Relaxed structures: P63/mmc Cr2AlC(0001) on I41/a HfGeO4(001)

14 cells of Cr2AlC(0001) on 4 of HfGeO4(001), with [1-100] along [100]; the film is strained by −0.9% and −2.0% in the plane and +0.7% along its normal. The learned potential PET-MAD placed the film on the substrate, for up to three pairs of terminations. DFT then relaxed up to 6 Å on each side of the interface, with the rest of the substrate held and the rest of the film rigid, and the same atoms of each slab alone.

The interface (28 Al, 28 C, 56 Cr, 28 Ge, 28 Hf and 112 O atoms), relaxed in r2SCAN+rVV10:
280
Lattice="4.8456 0 0 0 19.3824 0 0 0 43.2" pbc="T T F"
O 1.048 1.24 6.54
O 3.796 3.604 6.54
O 1.048 6.085 6.54
O 3.796 8.45 6.54
O 1.048 10.931 6.54
O 3.796 13.295 6.54
O 1.048 15.776 6.54
O 3.796 18.141 6.54
Ge 0 4.843 7.259
Ge 0 9.689 7.259
Ge 0 14.535 7.259
Ge 0 19.38 7.259
Hf 2.422 2.421 7.515
Hf 2.422 7.267 7.515
Hf 2.422 12.113 7.515
Hf 2.422 16.958 7.515
O 3.603 0.878 8.209
O 1.244 3.966 8.209
O 3.603 5.724 8.209
O 1.244 8.812 8.209
O 3.603 10.57 8.209
O 1.244 13.657 8.209
O 3.603 15.415 8.209
O 1.244 18.503 8.209
O 1.32 1.579 9.231
O 3.525 3.266 9.231
O 1.32 6.425 9.231
O 3.525 8.111 9.231
O 1.32 11.27 9.231
O 3.525 12.957 9.231
O 1.32 16.116 9.231
O 3.525 17.802 9.231
Hf 2.423 -0.001 10.043
Ge 0 2.422 10.047
Hf 2.423 4.844 10.043
Ge 0 7.268 10.047
Hf 2.423 9.69 10.043
Ge 0 12.114 10.047
Hf 2.423 14.536 10.043
Ge 0 16.959 10.047
O 4.005 1.115 10.898
O 0.842 3.731 10.898
O 4.005 5.961 10.898
O 0.842 8.576 10.898
O 4.005 10.806 10.898
O 0.842 13.422 10.898
O 4.005 15.652 10.898
O 0.842 18.267 10.898
O 1.584 1.122 11.812
O 3.261 3.724 11.812
O 1.584 5.968 11.812
O 3.261 8.569 11.812
O 1.584 10.813 11.812
O 3.261 13.415 11.812
O 1.584 15.659 11.812
O 3.261 18.261 11.812
Hf 0 0 12.676
Ge 2.423 2.423 12.676
Hf 0 4.846 12.676
Ge 2.423 7.268 12.676
Hf 0 9.691 12.676
Ge 2.423 12.114 12.676
Hf 0 14.537 12.676
Ge 2.423 16.96 12.676
O 3.724 1.584 13.539
O 1.122 3.261 13.539
O 3.724 6.43 13.539
O 1.122 8.107 13.539
O 3.724 11.275 13.539
O 1.122 12.953 13.539
O 3.724 16.121 13.539
O 1.122 17.798 13.539
O 1.122 0.839 14.425
O 3.724 4.007 14.425
O 1.122 5.684 14.425
O 3.724 8.853 14.425
O 1.122 10.53 14.425
O 3.724 13.698 14.425
O 1.122 15.375 14.425
O 3.724 18.544 14.425
Ge 2.423 0 15.289
Hf 0 2.423 15.289
Ge 2.423 4.846 15.289
Hf 0 7.268 15.289
Ge 2.423 9.691 15.289
Hf 0 12.114 15.289
Ge 2.423 14.537 15.289
Hf 0 16.96 15.289
O 3.261 1.301 16.152
O 1.584 3.545 16.152
O 3.261 6.147 16.152
O 1.584 8.39 16.152
O 3.261 10.992 16.152
O 1.584 13.236 16.152
O 3.261 15.838 16.152
O 1.584 18.081 16.152
O 0.839 1.301 17.039
O 4.007 3.545 17.039
O 0.839 6.147 17.039
O 4.007 8.39 17.039
O 0.839 10.992 17.039
O 4.007 13.236 17.039
O 0.839 15.838 17.039
O 4.007 18.081 17.039
Ge 0 0 17.902
Hf 2.423 2.423 17.902
Ge 0 4.846 17.902
Hf 2.423 7.268 17.902
Ge 0 9.691 17.902
Hf 2.423 12.114 17.902
Ge 0 14.537 17.902
Hf 2.423 16.96 17.902
O 3.549 0.846 18.743
O 1.307 18.539 18.741
O 1.277 4.007 18.789
O 3.542 5.694 18.75
O 1.269 8.833 18.788
O 3.533 10.517 18.758
O 1.296 13.692 18.767
O 3.573 15.388 18.782
O 1.314 1.587 19.634
O 3.562 12.999 19.646
O 3.56 17.794 19.644
O 3.522 3.281 19.695
O 1.3 6.426 19.702
O 3.509 8.106 19.697
O 1.283 11.242 19.654
O 1.337 16.111 19.679
Hf 2.447 0.01 20.529
Ge 0.009 2.422 20.478
Ge 4.804 7.226 20.521
Hf 2.353 9.64 20.544
Ge 0.019 12.156 20.47
Ge 0.019 16.971 20.494
Hf 2.371 4.82 20.596
Hf 2.506 14.609 20.559
O 4.049 1.1 21.282
O 3.972 5.914 21.332
O 3.896 10.909 21.314
O 0.892 18.246 21.29
O 0.795 3.688 21.416
O 0.722 8.559 21.413
O 0.986 13.359 21.359
O 4.147 15.644 21.41
O 1.652 1.137 22.284
O 1.511 10.829 22.292
O 3.383 13.443 22.276
O 3.308 18.185 22.287
O 1.587 5.938 22.402
O 3.165 3.631 22.513
O 3.1 8.565 22.451
O 1.773 15.704 22.486
Hf 0.048 19.359 22.912
Hf 4.768 4.831 23.035
Hf 4.651 9.76 22.951
Ge 2.452 12.144 23.027
Hf 0.192 14.518 23.059
Ge 2.419 2.255 23.556
Ge 2.322 7.173 23.6
Ge 2.555 17.075 23.578
O 3.91 6.374 23.939
O 3.881 1.278 23.969
O 3.689 11.305 23.96
O 1.266 13.036 23.972
O 1.161 18.144 23.979
O 0.412 3.65 24.607
O 4.72 15.76 24.596
O 0.476 9.084 24.684
Cr 1.359 2.225 25.82
Cr 3.76 17.109 25.794
Cr 3.797 0.77 25.877
Cr 1.386 7.654 25.852
Cr 1.347 18.633 25.871
Cr 3.876 3.519 26.012
Cr 1.301 4.8 26.001
Cr 3.798 6.247 25.958
Cr 3.791 11.696 25.971
Cr 1.357 13.093 25.963
Cr 3.858 14.587 25.995
Cr 1.248 15.863 26.012
Cr 3.89 8.999 26.077
Cr 1.302 10.257 26.068
C 0.574 0.709 26.842
C 2.981 18.696 26.828
C 2.973 2.112 26.947
C 2.985 13.123 26.945
C 2.968 4.869 26.989
C 0.566 6.256 26.967
C 2.982 7.609 27.001
C 2.966 10.359 27.033
C 0.546 11.743 27.009
C 2.948 15.913 27.018
C 0.545 17.305 26.99
C 0.56 14.485 27.084
C 0.565 3.467 27.153
C 0.576 8.963 27.209
Cr 2.164 0.682 27.98
Cr 2.169 17.338 28.044
Cr 4.563 18.704 27.972
Cr 4.582 2.03 28.074
Cr 2.192 3.457 28.112
Cr 4.581 4.877 28.128
Cr 2.167 6.231 28.092
Cr 4.584 7.567 28.148
Cr 2.175 11.761 28.101
Cr 4.574 13.119 28.104
Cr 2.19 14.502 28.093
Cr 4.575 15.928 28.144
Cr 2.202 8.964 28.165
Cr 4.581 10.391 28.168
Al 3.76 0.671 30.165
Al 1.356 2.049 30.169
Al 3.784 3.44 30.197
Al 1.354 4.841 30.197
Al 3.759 6.219 30.221
Al 1.349 7.59 30.213
Al 3.785 8.986 30.229
Al 1.363 10.385 30.211
Al 3.763 11.771 30.216
Al 1.347 13.143 30.195
Al 3.775 14.529 30.2
Al 1.367 15.926 30.179
Al 3.765 17.324 30.172
Al 1.331 18.69 30.152
Cr 2.165 0.682 32.283
Cr 4.588 2.066 32.283
Cr 2.165 3.451 32.283
Cr 4.588 4.835 32.283
Cr 2.165 6.22 32.283
Cr 4.588 7.604 32.283
Cr 2.165 8.989 32.283
Cr 4.588 10.373 32.283
Cr 2.165 11.758 32.283
Cr 4.588 13.142 32.283
Cr 2.165 14.526 32.283
Cr 4.588 15.911 32.283
Cr 2.165 17.295 32.283
Cr 4.588 18.68 32.283
C 0.552 0.683 33.378
C 2.975 2.067 33.378
C 0.552 3.452 33.378
C 2.975 4.836 33.378
C 0.552 6.221 33.378
C 2.975 7.605 33.378
C 0.552 8.989 33.378
C 2.975 10.374 33.378
C 0.552 11.758 33.378
C 2.975 13.143 33.378
C 0.552 14.527 33.378
C 2.975 15.912 33.378
C 0.552 17.296 33.378
C 2.975 18.681 33.378
Cr 3.785 0.682 34.451
Cr 1.362 2.066 34.451
Cr 3.785 3.451 34.451
Cr 1.362 4.835 34.451
Cr 3.785 6.22 34.451
Cr 1.362 7.604 34.451
Cr 3.785 8.989 34.451
Cr 1.362 10.373 34.451
Cr 3.785 11.758 34.451
Cr 1.362 13.142 34.451
Cr 3.785 14.526 34.451
Cr 1.362 15.911 34.451
Cr 3.785 17.296 34.451
Cr 1.362 18.68 34.451
Al 2.177 0.684 36.635
Al 4.6 2.068 36.635
Al 2.177 3.453 36.635
Al 4.6 4.837 36.635
Al 2.177 6.222 36.635
Al 4.6 7.606 36.635
Al 2.177 8.991 36.635
Al 4.6 10.375 36.635
Al 2.177 11.76 36.635
Al 4.6 13.144 36.635
Al 2.177 14.529 36.635
Al 4.6 15.913 36.635
Al 2.177 17.297 36.635
Al 4.6 18.682 36.635

The strained slab of P63/mmc Cr2AlC(0001) alone (28 Al, 28 C and 56 Cr atoms), relaxed in r2SCAN+rVV10:
112
Lattice="4.8456 0 0 0 19.3824 0 0 0 24" pbc="T T F"
Cr 3.772 0.684 6.695
Cr 1.349 2.069 6.695
Cr 3.772 3.453 6.695
Cr 1.35 4.838 6.695
Cr 3.772 6.222 6.695
Cr 1.35 7.607 6.695
Cr 3.772 8.991 6.695
Cr 1.35 10.376 6.695
Cr 3.772 11.76 6.695
Cr 1.349 13.145 6.695
Cr 3.772 14.529 6.695
Cr 1.349 15.914 6.695
Cr 3.772 17.298 6.695
Cr 1.349 18.682 6.695
C 0.541 0.684 7.721
C 2.964 2.069 7.721
C 0.541 3.453 7.721
C 2.964 4.838 7.721
C 0.541 6.222 7.721
C 2.964 7.607 7.721
C 0.541 8.991 7.721
C 2.964 10.376 7.721
C 0.541 11.76 7.721
C 2.964 13.145 7.721
C 0.541 14.529 7.721
C 2.964 15.913 7.721
C 0.541 17.298 7.721
C 2.964 18.682 7.721
Cr 2.158 0.684 8.827
Cr 4.581 2.069 8.827
Cr 2.158 3.453 8.827
Cr 4.581 4.838 8.827
Cr 2.158 6.222 8.827
Cr 4.581 7.607 8.827
Cr 2.158 8.991 8.827
Cr 4.581 10.376 8.827
Cr 2.158 11.76 8.827
Cr 4.581 13.145 8.827
Cr 2.158 14.529 8.827
Cr 4.581 15.913 8.827
Cr 2.158 17.298 8.827
Cr 4.581 18.682 8.827
Al 3.762 0.684 10.917
Al 1.34 2.069 10.917
Al 3.763 3.453 10.917
Al 1.34 4.838 10.917
Al 3.762 6.222 10.917
Al 1.34 7.607 10.917
Al 3.763 8.991 10.917
Al 1.34 10.376 10.917
Al 3.763 11.76 10.917
Al 1.34 13.145 10.917
Al 3.762 14.529 10.917
Al 1.34 15.914 10.917
Al 3.763 17.298 10.917
Al 1.34 18.682 10.917
Cr 2.154 0.684 13.004
Cr 4.577 2.069 13.004
Cr 2.154 3.453 13.004
Cr 4.577 4.838 13.004
Cr 2.154 6.222 13.004
Cr 4.577 7.607 13.004
Cr 2.154 8.991 13.004
Cr 4.577 10.376 13.004
Cr 2.154 11.76 13.004
Cr 4.577 13.144 13.004
Cr 2.154 14.529 13.004
Cr 4.577 15.913 13.004
Cr 2.154 17.298 13.004
Cr 4.577 18.682 13.004
C 0.542 0.685 14.1
C 2.964 2.07 14.1
C 0.542 3.454 14.1
C 2.964 4.838 14.1
C 0.542 6.223 14.1
C 2.964 7.607 14.1
C 0.542 8.992 14.1
C 2.964 10.376 14.1
C 0.542 11.761 14.1
C 2.964 13.145 14.1
C 0.542 14.53 14.1
C 2.964 15.914 14.1
C 0.542 17.299 14.1
C 2.964 18.683 14.1
Cr 3.774 0.684 15.172
Cr 1.352 2.069 15.172
Cr 3.774 3.453 15.172
Cr 1.352 4.838 15.172
Cr 3.774 6.222 15.172
Cr 1.352 7.607 15.172
Cr 3.774 8.991 15.172
Cr 1.352 10.376 15.172
Cr 3.774 11.76 15.172
Cr 1.352 13.145 15.172
Cr 3.774 14.529 15.172
Cr 1.352 15.913 15.172
Cr 3.774 17.298 15.172
Cr 1.352 18.682 15.172
Al 2.166 0.686 17.357
Al 4.589 2.071 17.357
Al 2.166 3.455 17.357
Al 4.589 4.84 17.357
Al 2.166 6.224 17.357
Al 4.589 7.609 17.357
Al 2.166 8.993 17.357
Al 4.589 10.378 17.357
Al 2.166 11.762 17.357
Al 4.589 13.146 17.357
Al 2.166 14.531 17.357
Al 4.589 15.915 17.357
Al 2.166 17.3 17.357
Al 4.589 18.684 17.357

The interface (28 Al, 28 C, 56 Cr, 28 Ge, 28 Hf and 112 O atoms), relaxed in r2SCAN+rVV10:
280
Lattice="4.8456 0 0 0 19.3824 0 0 0 43.2" pbc="T T F"
O 1.048 1.24 6.583
O 3.796 3.604 6.583
O 1.048 6.085 6.583
O 3.796 8.45 6.583
O 1.048 10.931 6.583
O 3.796 13.295 6.583
O 1.048 15.776 6.583
O 3.796 18.141 6.583
Ge 0 4.843 7.302
Ge 0 9.689 7.302
Ge 0 14.535 7.302
Ge 0 19.38 7.302
Hf 2.422 2.421 7.558
Hf 2.422 7.267 7.558
Hf 2.422 12.113 7.558
Hf 2.422 16.958 7.558
O 3.603 0.878 8.252
O 1.244 3.966 8.251
O 3.603 5.724 8.252
O 1.244 8.812 8.251
O 3.603 10.57 8.252
O 1.244 13.657 8.251
O 3.603 15.415 8.252
O 1.244 18.503 8.251
O 1.32 1.579 9.274
O 3.525 3.266 9.274
O 1.32 6.425 9.274
O 3.525 8.111 9.274
O 1.32 11.27 9.274
O 3.525 12.957 9.274
O 1.32 16.116 9.274
O 3.525 17.802 9.274
Hf 2.423 -0.001 10.086
Ge 0 2.422 10.09
Hf 2.423 4.844 10.086
Ge 0 7.268 10.09
Hf 2.423 9.69 10.086
Ge 0 12.114 10.09
Hf 2.423 14.536 10.086
Ge 0 16.959 10.09
O 4.005 1.115 10.941
O 0.842 3.731 10.941
O 4.005 5.961 10.941
O 0.842 8.576 10.941
O 4.005 10.806 10.941
O 0.842 13.422 10.941
O 4.005 15.652 10.941
O 0.842 18.267 10.941
O 1.584 1.122 11.855
O 3.261 3.724 11.855
O 1.584 5.968 11.855
O 3.261 8.569 11.855
O 1.584 10.813 11.855
O 3.261 13.415 11.855
O 1.584 15.659 11.855
O 3.261 18.261 11.855
Hf 0 0 12.719
Ge 2.423 2.423 12.719
Hf 0 4.846 12.719
Ge 2.423 7.268 12.719
Hf 0 9.691 12.719
Ge 2.423 12.114 12.719
Hf 0 14.537 12.719
Ge 2.423 16.96 12.719
O 3.724 1.584 13.582
O 1.122 3.261 13.582
O 3.724 6.43 13.582
O 1.122 8.107 13.582
O 3.724 11.275 13.582
O 1.122 12.953 13.582
O 3.724 16.121 13.582
O 1.122 17.798 13.582
O 1.122 0.839 14.468
O 3.724 4.007 14.468
O 1.122 5.684 14.468
O 3.724 8.853 14.468
O 1.122 10.53 14.468
O 3.724 13.698 14.468
O 1.122 15.375 14.468
O 3.724 18.544 14.468
Ge 2.423 0 15.332
Hf 0 2.423 15.332
Ge 2.423 4.846 15.332
Hf 0 7.268 15.332
Ge 2.423 9.691 15.332
Hf 0 12.114 15.332
Ge 2.423 14.537 15.332
Hf 0 16.96 15.332
O 3.261 1.301 16.195
O 1.584 3.545 16.195
O 3.261 6.147 16.195
O 1.584 8.39 16.195
O 3.261 10.992 16.195
O 1.584 13.236 16.195
O 3.261 15.838 16.195
O 1.584 18.081 16.195
O 0.839 1.301 17.081
O 4.007 3.545 17.081
O 0.839 6.147 17.081
O 4.007 8.39 17.081
O 0.839 10.992 17.081
O 4.007 13.236 17.081
O 0.839 15.838 17.081
O 4.007 18.081 17.081
Ge 0 0 17.945
Hf 2.423 2.423 17.945
Ge 0 4.846 17.945
Hf 2.423 7.268 17.945
Ge 0 9.691 17.945
Hf 2.423 12.114 17.945
Ge 0 14.537 17.945
Hf 2.423 16.96 17.945
O 3.567 0.86 18.807
O 1.287 4.024 18.831
O 3.558 5.713 18.816
O 1.297 8.85 18.819
O 3.562 10.528 18.831
O 1.297 13.69 18.806
O 3.545 15.358 18.806
O 1.31 18.545 18.785
O 3.576 17.785 19.609
O 1.294 1.609 19.652
O 3.546 3.332 19.705
O 1.308 11.249 19.736
O 3.569 12.951 19.668
O 1.301 16.112 19.694
O 1.294 6.437 19.759
O 3.552 8.118 19.76
Ge 0.044 2.5 20.502
Hf 2.451 14.559 20.538
Ge 4.843 16.986 20.519
Hf 2.466 19.359 20.548
Hf 2.411 4.864 20.613
Ge 4.843 7.27 20.635
Hf 2.428 9.678 20.614
Ge 4.817 12.073 20.551
O 0.863 18.251 21.343
O 3.945 1.32 21.398
O 0.899 13.328 21.411
O 4.072 15.659 21.39
O 0.837 3.745 21.472
O 3.949 6.01 21.515
O 0.877 8.546 21.508
O 3.993 10.819 21.487
O 3.291 18.328 22.135
O 1.565 1.135 22.184
O 3.307 13.376 22.183
O 1.533 5.935 22.409
O 3.286 8.594 22.42
O 1.573 10.858 22.45
O 1.682 15.659 22.366
O 3.233 3.694 22.466
Hf 4.764 19.372 22.844
Hf 0.081 14.547 22.945
Ge 2.453 2.283 23.173
Ge 2.42 7.252 23.168
Ge 2.397 12.229 23.167
Hf 4.831 4.762 23.295
Hf 0 9.74 23.3
Ge 2.367 16.511 23.903
O 3.508 1.179 24.139
O 1.06 2.848 24.126
O 3.644 6.389 24.132
O 1.167 8.09 24.117
O 1.259 13.247 24.132
O 3.721 11.616 24.159
O 3.544 14.879 24.347
O 0.845 18.646 24.396
Al 3.54 1.088 25.989
Al 1.111 2.55 25.963
Al 3.591 3.853 26.005
Al 1.153 5.209 26.004
Al 3.64 6.496 25.983
Al 1.176 7.926 25.963
Al 3.637 9.219 26.012
Al 1.169 10.56 26.001
Al 3.645 11.867 26
Al 1.2 13.319 26.005
Al 3.572 14.769 26.108
Al 1.106 16.149 26.067
Al 3.566 17.606 26.061
Al 1.142 18.983 26.073
Cr 1.959 1.012 27.954
Cr 4.394 2.387 27.989
Cr 1.97 3.774 28.017
Cr 2.008 6.525 28.019
Cr 4.437 7.884 28.025
Cr 1.995 9.267 28.034
Cr 2 12.019 27.999
Cr 4.417 13.402 27.968
Cr 1.967 14.795 27.997
Cr 4.382 16.205 28.002
Cr 1.952 17.585 28
Cr 4.373 18.993 27.982
Cr 4.405 5.143 28.064
Cr 4.417 10.641 28.051
C 0.349 0.991 29.068
C 2.779 2.374 29.081
C 0.364 3.751 29.115
C 2.792 5.139 29.122
C 0.387 6.516 29.123
C 2.811 7.893 29.115
C 0.384 9.268 29.125
C 2.803 10.653 29.118
C 0.382 12.037 29.098
C 2.794 13.417 29.079
C 0.355 14.805 29.083
C 2.772 16.197 29.09
C 0.343 17.599 29.088
C 2.762 18.988 29.068
Cr 3.579 0.98 30.159
Cr 1.168 2.355 30.171
Cr 3.594 3.737 30.189
Cr 1.185 5.131 30.199
Cr 3.609 6.516 30.205
Cr 1.194 7.893 30.202
Cr 3.614 9.273 30.2
Cr 1.191 10.665 30.193
Cr 3.606 12.054 30.18
Cr 1.175 13.43 30.169
Cr 3.591 14.811 30.165
Cr 1.158 16.202 30.167
Cr 3.577 17.598 30.165
Cr 1.156 18.987 30.156
Al 1.988 0.974 32.267
Al 4.411 2.358 32.267
Al 1.988 3.743 32.267
Al 4.411 5.127 32.267
Al 1.988 6.512 32.267
Al 4.411 7.896 32.267
Al 1.988 9.281 32.267
Al 4.411 10.665 32.267
Al 1.988 12.05 32.267
Al 4.411 13.434 32.267
Al 1.988 14.819 32.267
Al 4.411 16.203 32.267
Al 1.988 17.588 32.267
Al 4.411 18.972 32.267
Cr 3.602 0.978 34.37
Cr 1.179 2.363 34.37
Cr 3.602 3.747 34.37
Cr 1.179 5.131 34.37
Cr 3.602 6.516 34.37
Cr 1.179 7.9 34.37
Cr 3.602 9.285 34.37
Cr 1.179 10.669 34.37
Cr 3.602 12.054 34.37
Cr 1.179 13.438 34.37
Cr 3.602 14.823 34.37
Cr 1.179 16.207 34.37
Cr 3.602 17.592 34.37
Cr 1.179 18.976 34.37
C 0.366 0.977 35.483
C 2.789 2.362 35.483
C 0.366 3.746 35.483
C 2.789 5.131 35.483
C 0.366 6.515 35.483
C 2.789 7.9 35.483
C 0.366 9.284 35.483
C 2.789 10.669 35.483
C 0.366 12.053 35.483
C 2.789 13.437 35.483
C 0.366 14.822 35.483
C 2.789 16.206 35.483
C 0.366 17.591 35.483
C 2.789 18.975 35.483
Cr 1.979 0.975 36.524
Cr 4.402 2.36 36.524
Cr 1.979 3.744 36.524
Cr 4.402 5.129 36.524
Cr 1.979 6.513 36.524
Cr 4.402 7.898 36.524
Cr 1.979 9.282 36.524
Cr 4.402 10.667 36.524
Cr 1.979 12.051 36.524
Cr 4.402 13.436 36.524
Cr 1.979 14.82 36.524
Cr 4.402 16.205 36.524
Cr 1.979 17.589 36.524
Cr 4.402 18.974 36.524

The strained slab of P63/mmc Cr2AlC(0001) alone (28 Al, 28 C and 56 Cr atoms), relaxed in r2SCAN+rVV10:
112
Lattice="4.8456 0 0 0 19.3824 0 0 0 24" pbc="T T F"
Al 3.626 0.984 6.749
Al 1.203 2.368 6.749
Al 3.626 3.752 6.749
Al 1.203 5.137 6.749
Al 3.626 6.521 6.749
Al 1.203 7.906 6.749
Al 3.626 9.29 6.749
Al 1.203 10.675 6.749
Al 3.626 12.059 6.749
Al 1.203 13.444 6.749
Al 3.626 14.828 6.749
Al 1.203 16.213 6.749
Al 3.626 17.597 6.749
Al 1.203 18.982 6.749
Cr 2.013 0.983 8.841
Cr 4.436 2.368 8.841
Cr 2.013 3.752 8.841
Cr 4.436 5.137 8.841
Cr 2.013 6.521 8.841
Cr 4.436 7.906 8.841
Cr 2.013 9.29 8.841
Cr 4.436 10.675 8.841
Cr 2.013 12.059 8.841
Cr 4.436 13.443 8.841
Cr 2.013 14.828 8.841
Cr 4.436 16.212 8.841
Cr 2.013 17.597 8.841
Cr 4.436 18.981 8.841
C 0.398 0.983 9.929
C 2.821 2.368 9.929
C 0.398 3.752 9.929
C 2.821 5.137 9.929
C 0.398 6.521 9.929
C 2.821 7.905 9.929
C 0.398 9.29 9.929
C 2.821 10.674 9.929
C 0.398 12.059 9.929
C 2.821 13.443 9.929
C 0.398 14.828 9.929
C 2.821 16.212 9.929
C 0.398 17.597 9.929
C 2.821 18.981 9.929
Cr 3.629 0.983 11.013
Cr 1.206 2.368 11.013
Cr 3.629 3.752 11.013
Cr 1.206 5.136 11.013
Cr 3.629 6.521 11.013
Cr 1.206 7.905 11.013
Cr 3.629 9.29 11.013
Cr 1.206 10.674 11.013
Cr 3.629 12.059 11.013
Cr 1.206 13.443 11.013
Cr 3.629 14.828 11.013
Cr 1.206 16.212 11.013
Cr 3.629 17.597 11.013
Cr 1.206 18.981 11.013
Al 2.02 0.982 13.103
Al 4.443 2.366 13.103
Al 2.02 3.751 13.103
Al 4.443 5.135 13.103
Al 2.02 6.52 13.103
Al 4.443 7.904 13.103
Al 2.02 9.289 13.103
Al 4.443 10.673 13.103
Al 2.02 12.058 13.103
Al 4.443 13.442 13.103
Al 2.02 14.826 13.103
Al 4.443 16.211 13.103
Al 2.02 17.596 13.103
Al 4.443 18.98 13.103
Cr 3.633 0.986 15.206
Cr 1.21 2.37 15.206
Cr 3.633 3.755 15.206
Cr 1.21 5.139 15.206
Cr 3.633 6.524 15.206
Cr 1.21 7.908 15.206
Cr 3.633 9.293 15.206
Cr 1.21 10.677 15.206
Cr 3.633 12.062 15.206
Cr 1.21 13.446 15.206
Cr 3.633 14.831 15.206
Cr 1.21 16.215 15.206
Cr 3.633 17.599 15.206
Cr 1.21 18.984 15.206
C 0.398 0.985 16.319
C 2.82 2.37 16.319
C 0.398 3.754 16.319
C 2.82 5.139 16.319
C 0.398 6.523 16.319
C 2.82 7.907 16.319
C 0.398 9.292 16.319
C 2.82 10.677 16.319
C 0.398 12.061 16.319
C 2.82 13.445 16.319
C 0.398 14.83 16.319
C 2.82 16.214 16.319
C 0.398 17.599 16.319
C 2.82 18.983 16.319
Cr 2.01 0.983 17.36
Cr 4.433 2.368 17.36
Cr 2.01 3.752 17.36
Cr 4.433 5.137 17.36
Cr 2.01 6.521 17.36
Cr 4.433 7.906 17.36
Cr 2.01 9.29 17.36
Cr 4.433 10.675 17.36
Cr 2.01 12.059 17.36
Cr 4.433 13.444 17.36
Cr 2.01 14.828 17.36
Cr 4.433 16.212 17.36
Cr 2.01 17.597 17.36
Cr 4.433 18.981 17.36
